Relaxed surfaces of Th2BeSi3Ga2 (P63/mmc)

Miller indices refer to the conventional cell with roughly a = 4.0 Å, c = 22.3 Å. A slab's termination, or an adsorbate's site, needn't be the most stable one. Unless it was free, the lattice is the bulk crystal's, which may come from another functional.

A (0001) slab (2 Be, 4 Ga, 6 Si and 4 Th atoms), relaxed in r2SCAN:
16
Lattice="4.1264 0 0 -2.0632 3.5735 0 0 0 35.4773" pbc="T T F"
Ga 2.063 1.191 7.894
Si 0 2.382 8.13
Th 0 0 10.268
Si 2.063 1.191 12.273
Be 0 2.382 12.256
Th 0 0 14.285
Si 0 2.382 16.219
Ga 2.063 1.191 16.744
Ga 0 2.382 18.734
Si 2.063 1.191 19.258
Th 0 0 21.192
Be 2.063 1.191 23.221
Si 0 2.382 23.205
Th 0 0 25.209
Si 2.063 1.191 27.347
Ga 0 2.382 27.583
